Relaxed structures: Pnma HfSi(001) on Fm-3m Au(111)

2 cells of HfSi(001) on 7 of Au(111), with [1-10] along [2-31]; the film is strained by +2.3% and −2.8% in the plane and +0.1% along its normal. The learned potential PET-MAD placed the film on the substrate, for up to three pairs of terminations. DFT then relaxed up to 6 Å on each side of the interface, with the rest of the substrate held and the rest of the film rigid, and the same atoms of each slab alone.

The interface (35 Au, 20 Hf and 20 Si atoms), relaxed in r2SCAN+rVV10:
75
Lattice="-1.4537 7.5535 0 -5.8147 -5.0357 0 0 0 38.4" pbc="T T F"
Au -5.813 -3.36 7.58
Au -4.359 -0.842 7.58
Au -1.452 -0.842 7.58
Au -5.813 1.676 7.58
Au -2.906 1.676 7.58
Au -4.359 4.194 7.58
Au -1.452 4.194 7.58
Au -4.361 -2.522 10.008
Au -5.814 -0.004 10.008
Au -2.907 -0.004 10.008
Au -4.361 2.514 10.008
Au -1.454 2.514 10.008
Au -2.907 5.032 10.008
Au -1.453 7.55 10.008
Au -5.815 -1.679 12.379
Au -2.907 -1.679 12.379
Au -4.361 0.839 12.379
Au -1.454 0.839 12.379
Au -5.815 3.357 12.379
Au -2.907 3.357 12.379
Au -1.454 5.875 12.379
Au -4.326 -0.792 14.571
Au -5.904 -3.468 14.68
Au -4.281 4.153 14.726
Au -1.423 4.318 14.721
Au -2.903 1.689 14.815
Au -5.83 1.734 14.909
Au -1.519 -0.852 15.252
Au -4.459 -2.393 16.733
Au -4.135 0.39 17.04
Au -1.385 2.668 17.007
Au -1.214 5.635 17.249
Au -4.134 3.178 17.446
Au -2.333 -1.522 18.225
Au -5.546 -4.36 18.285
Si -5.24 1.445 19.097
Si -2.305 3.993 19.078
Hf -5.427 -1.266 19.16
Hf -2.521 1.284 19.212
Hf -4.683 3.778 20.424
Hf -1.782 6.275 20.431
Si -5.951 -3.567 20.527
Si -3.062 -1.062 20.502
Hf -4.649 0.8 21.74
Hf -1.748 3.311 21.74
Si -1.954 0.614 21.848
Si -4.866 -1.893 21.854
Si -4.131 3.132 22.998
Si -1.224 5.649 22.999
Hf -5.361 -4.256 23.073
Hf -2.46 -1.742 23.069
Hf -5.431 -1.239 24.405
Hf -2.524 1.279 24.405
Si -5.21 1.439 24.465
Si -2.302 3.957 24.465
Si -5.937 -3.596 25.621
Si -3.029 -1.078 25.621
Hf -4.705 3.796 25.681
Hf -1.797 6.314 25.681
Hf -4.628 0.769 27.021
Hf -1.72 3.287 27.021
Si -4.853 -1.909 27.052
Si -1.946 0.609 27.052
Si -4.115 3.115 28.24
Si -1.208 5.633 28.24
Hf -5.348 -4.277 28.255
Hf -2.44 -1.759 28.255
Hf -5.41 -1.269 29.622
Hf -2.502 1.249 29.622
Si -5.186 1.413 29.814
Si -2.278 3.931 29.814
Hf -4.81 3.915 30.75
Hf -1.903 6.432 30.75
Si -5.964 -3.567 30.854
Si -3.057 -1.049 30.854

The strained slab of Pnma HfSi(001) alone (20 Hf and 20 Si atoms), relaxed in r2SCAN+rVV10:
40
Lattice="-1.4537 7.5535 0 -5.8147 -5.0357 0 0 0 25.6" pbc="T T F"
Si -5.241 1.474 6.94
Si -2.333 3.992 6.94
Hf -5.546 -1.109 7.071
Hf -2.639 1.409 7.071
Si -5.931 -3.602 8.012
Si -3.024 -1.084 8.012
Hf -4.671 3.756 8.224
Hf -1.764 6.274 8.224
Si -4.841 -1.916 9.589
Si -1.933 0.602 9.589
Hf -4.614 0.762 9.583
Hf -1.707 3.279 9.583
Hf -5.354 -4.259 10.792
Hf -2.446 -1.742 10.792
Si -4.124 3.132 10.777
Si -1.217 5.65 10.777
Hf -5.424 -1.243 12.163
Hf -2.517 1.275 12.163
Si -5.202 1.436 12.223
Si -2.295 3.954 12.223
Si -5.929 -3.599 13.379
Si -3.022 -1.081 13.379
Hf -4.697 3.793 13.439
Hf -1.79 6.311 13.439
Si -4.846 -1.912 14.809
Si -1.939 0.606 14.809
Hf -4.621 0.766 14.779
Hf -1.713 3.284 14.779
Hf -5.34 -4.28 16.013
Hf -2.433 -1.762 16.013
Si -4.108 3.111 15.997
Si -1.201 5.629 15.997
Hf -5.402 -1.272 17.38
Hf -2.495 1.246 17.38
Si -5.178 1.41 17.572
Si -2.271 3.928 17.572
Hf -4.803 3.911 18.507
Hf -1.896 6.429 18.507
Si -5.957 -3.571 18.612
Si -3.049 -1.053 18.612
